Relaxed structures: amorphous Y30Al26Ta26Ba18 oxide

A learned potential made each cell by melting and quenching, and DFT then relaxed it at 0 K.

A cell of the glass, with its volume free (Al9Ba7O62Ta10Y11), relaxed in r2SCAN+rVV10:
99
Lattice="11.1986 0 0 0 11.1986 0 0 0 11.1986" pbc="T T T"
O 3.536 8.111 0.013
O 7.819 2.193 0.05
O 6.571 11.035 0.155
O 2.562 0.256 0.287
O 9.288 7.852 0.401
Y 4.538 10.107 0.432
O 9.39 10.578 0.601
O 0.028 1.069 0.719
O 1.57 5.983 0.657
Y 7.772 4.38 0.771
O 1.475 3.283 1.026
O 3.977 4.611 1.022
Ta 6.43 1.442 1.349
O 6.598 6.384 1.442
Y 0.714 10.269 1.628
Al 2.368 4.657 1.82
O 7.789 9.166 1.885
O 4.872 0.529 2.102
O 6.203 3.141 2.204
Al 8.707 10.598 2.244
O 9.114 4.02 2.342
Ba 10.439 6.245 2.265
Al 6.644 7.928 2.288
O 5.124 8.81 2.261
O 7.819 0.856 2.562
O 0.985 8.324 2.763
Ba 10.941 2.311 2.94
O 1.97 0.171 3.171
O 2.19 5.833 3.231
O 2.84 3.424 3.323
O 10.107 10.659 3.288
Ba 4.987 5.449 3.486
Y 3.883 1.53 3.782
O 6.892 7.283 3.923
Ba 7.683 2.903 4.32
O 11.098 4.406 4.314
Ta 1.84 7.561 4.27
Y 4.912 9.528 4.354
O 3.685 7.707 4.477
O 5.789 0.76 4.734
O 7.157 9.645 4.69
O 9.496 6.656 4.771
Al 1.727 10.798 4.81
Y 1.885 4.394 5.129
Al 10.022 10.8 5.052
Ta 8.173 7.968 5.22
O 1.395 9.165 5.281
O 0.317 0.499 5.404
O 3.386 11.062 5.351
O 5.303 3.565 5.474
Al 7.067 11.165 5.54
O 1.027 6.463 5.616
O 8.719 0.676 5.678
O 9.554 9.259 5.739
Ta 10.257 5.176 5.98
O 8.66 4.291 6.106
O 2.677 2.49 6.189
O 4.795 9.29 6.672
O 0.289 3.77 6.806
O 7.383 7.453 6.756
Ta 4.277 3.216 6.948
O 3.426 5.021 7.034
O 7.025 10.841 7.269
O 4.743 1.304 7.424
Y 0.721 1.516 7.38
Ta 3.905 10.796 7.413
Al 8.635 0.365 7.631
O 10.117 6.103 7.599
Ba 0.179 8.659 7.653
O 2.098 10.944 7.8
O 10.32 0.14 7.981
Ba 7.493 5.055 8.233
Al 3.663 6.298 8.291
Y 6.394 8.794 8.296
O 8.193 1.853 8.484
O 5.23 3.438 8.596
O 5.268 6.926 8.621
O 2.351 7.409 8.719
O 4.785 10.452 9.122
Ba 0.616 4.669 9.233
Y 6.294 1.104 9.284
O 8.396 8.011 9.303
O 8.203 10.57 9.451
O 0.327 2.015 9.558
O 2.816 2.763 9.809
O 3.482 5.381 9.799
O 0.034 7.053 9.839
Al 9.53 6.913 10.123
Y 9.557 1.069 10.282
O 9.114 5.24 10.405
Ta 4.401 3.766 10.509
O 6.072 4.71 10.532
Ta 1.805 7.478 10.65
O 6.289 8.616 10.724
Y 5.188 6.718 10.944
Ta 8.112 9.265 10.94
Ta 1.602 1.791 11.037
O 5.129 2.037 11.008
O 1.033 9.095 11.067

A cell of the glass, with its volume free (Al9Ba7O62Ta10Y11), relaxed in r2SCAN+rVV10:
99
Lattice="11.289 0 0 0 11.289 0 0 0 11.289" pbc="T T T"
O 8.874 0.101 0.054
O 4.032 9.992 0.072
Ta 2.231 10.643 0.219
O 9.86 5.028 0.394
Ba 8.219 2.668 0.509
Y 1.743 7.234 0.504
O 5.624 8.013 0.512
Y 10.314 9.73 0.499
Ta 0.285 3.911 0.676
O 3.637 5.907 0.693
O 8.427 7.575 0.72
O 1.923 3.003 1.076
O 0.594 11.136 1.194
Al 5.267 6.328 1.308
Al 9.717 6.507 1.313
O 3.121 0.699 1.447
O 11.023 7.752 1.455
Al 4.502 9.023 1.507
O 1.071 5.363 1.624
O 10.635 2.652 1.828
O 2.639 8.99 1.872
O 5.448 2.131 2.176
Y 3.093 4.43 2.388
O 5.389 4.867 2.358
Y 1.239 1.411 2.534
O 5.138 10.395 2.517
O 4.844 7.544 2.637
O 9.644 9.609 2.676
Ta 4.353 0.776 3.021
O 7.822 3.308 3.029
O 9.608 6.468 3.084
Al 6.087 3.494 3.204
Al 10.42 8.074 3.202
Ba 7.165 8.826 3.47
O 2.978 2.387 3.604
Al 2.196 9.424 3.554
Y 9.373 2.066 3.834
O 2.601 11.124 3.841
O 2.874 5.842 4.013
O 0.558 8.939 3.957
O 11.107 0.619 4.096
Al 4.13 7.023 4.154
O 8.448 11.216 4.4
O 3.362 8.6 4.598
Ta 10.139 10.316 4.613
O 5.012 1.011 4.767
O 10.617 3.577 4.914
O 5.836 3.749 4.899
Ba 8.153 5.294 4.946
O 9.56 8.391 4.915
O 5.6 6.668 5.056
Ba 0.732 5.996 5.376
O 5.961 9.807 5.476
Y 2.828 1.314 5.696
Al 4.274 9.528 5.83
Y 6.894 0.411 5.979
O 8.778 2.001 5.982
Al 5.193 3.575 6.503
O 10.356 10.325 6.452
Ta 10.472 2.881 6.697
O 7.632 7.252 6.709
O 3.55 10.861 6.704
O 3.551 3.035 6.777
O 0.893 1.951 6.875
O 4.389 8.124 6.934
Ta 5.828 6.908 6.966
O 6.321 2.398 7.273
O 8.873 4.191 7.266
O 5.416 5.103 7.438
Y 9.272 8.542 7.41
O 0.028 4.371 7.511
O 10.901 7.065 7.647
O 2.281 5.828 7.702
O 7.74 10.622 7.732
O 1.704 8.917 7.854
Ta 7.968 2.733 8.26
Y 2.006 3.655 8.287
O 9.694 1.864 8.368
Ba 0.525 11.09 8.409
Ta 1.41 7.266 8.58
O 5.856 7.31 8.952
Ba 4.339 9.597 8.951
Y 9.986 5.364 9.183
O 8.561 7.094 9.329
O 9.726 9.813 9.403
O 7.215 1.345 9.602
O 8.031 3.951 9.637
Ta 8.114 10.848 9.636
O 3.59 3.795 9.703
Y 4.378 5.747 9.778
O 2.932 7.4 9.845
O 2.462 0.454 10.019
O 0.34 3.668 10.109
O 0.411 6.561 10.118
O 6.996 9.47 10.2
Ta 7.148 7.468 10.542
O 1.099 9.299 10.745
Ba 4.537 1.863 10.78
O 6.299 5.779 11.131

A cell of the glass, with its volume free (Al10Ba6O64Ta10Y12), relaxed in r2SCAN+rVV10:
102
Lattice="11.3703 0 0 0 11.3703 0 0 0 11.3703" pbc="T T T"
O 7.516 4.796 0.078
Al 6.1 1.432 0.211
O 7.867 1.449 0.284
O 4.37 9.53 0.27
O 6.118 7.455 0.673
O 0.814 9.204 0.708
O 3.368 4.162 0.858
Ta 1.842 5.16 0.947
O 9.043 7.345 1.096
O 7.504 10.439 1.111
Al 10.918 10.37 1.104
O 0.265 0.538 1.512
Ba 9.845 4.671 1.479
O 5.445 1.092 1.798
Ba 5.675 4.937 1.929
O 3.416 6.68 1.908
Y 5.92 9.279 1.875
Ba 2.761 10.996 1.932
Y 8.281 0.738 2.396
O 0.906 5.232 2.546
Al 9.019 8.368 2.506
O 9.867 9.964 2.472
O 9.903 2.352 2.747
O 1.614 2.481 2.877
Ta 0.176 1.439 3.273
O 7.421 8.493 3.295
O 7.262 2.421 3.458
O 4.29 9.051 3.495
O 4.595 3.456 3.638
Ta 3.534 7.248 3.682
Ta 5.354 1.769 3.775
O 10.043 7.747 3.804
O 3.936 0.534 3.987
O 5.432 6.637 3.994
O 0.891 11.187 3.958
O 9.494 4.945 4.1
O 6.632 11.189 4.109
Y 1.638 4.122 4.408
O 1.89 7.927 4.386
O 9.339 0.527 4.471
Al 6.629 7.737 4.676
O 3.219 5.731 4.826
Y 10.842 9.797 4.794
Y 8.86 3.015 4.907
O 0 2.385 5.148
Ta 9.946 6.421 5.184
O 0.372 5.637 5.416
O 7.955 6.885 5.426
Y 4.406 10.367 5.462
Ta 7.871 11.248 5.545
O 5.587 2.029 5.667
Y 4.888 4.324 5.767
O 8.773 9.679 5.816
O 2.92 3.303 5.878
Al 1.287 7.139 5.877
O 5.723 8.552 6.007
O 7.276 4.322 6.084
O 11.113 7.995 6.146
O 8.045 1.525 6.582
O 2.939 9.247 6.623
O 0.002 11.184 6.721
Al 0.068 1.588 6.793
O 3.812 0.509 6.994
O 9.51 5.776 6.993
O 6.539 10.757 7.012
Al 3.129 2.138 7.092
O 5.529 6 7.136
Ta 7.486 5.922 7.159
O 2.006 6.556 7.353
Al 6.441 9.078 7.615
O 10.26 2.605 7.678
Y 3.835 7.558 7.654
O 1.549 1.788 7.796
Y 5.841 1.373 7.859
O 7.56 7.789 7.919
Y 2.023 10.767 7.956
Al 8.725 2 8.173
O 4.321 2.919 8.158
Ba 9.86 9.258 8.186
Ba 0.144 5.061 8.431
O 7.303 2.864 8.821
O 5.152 9.142 8.828
O 8.589 0.466 8.981
O 7.792 5.453 9.021
O 0.642 9.826 9.335
O 2.801 8.279 9.535
O 10.931 7.335 9.795
O 3.235 11.361 9.772
Ta 6.488 4.279 9.992
O 5.172 5.637 10.03
O 7.734 9.303 9.989
Al 4.61 10.337 10.079
O 5.951 0.206 10.254
Ba 2.798 2.447 10.348
Ta 1.02 8.331 10.379
Y 7.822 7.211 10.719
Ta 8.137 10.999 10.663
O 5.482 2.927 10.946
Y 4.134 7.348 11.109
O 9.905 10.663 11.103
O 0.706 4.208 11.184
O 1.937 6.692 11.194
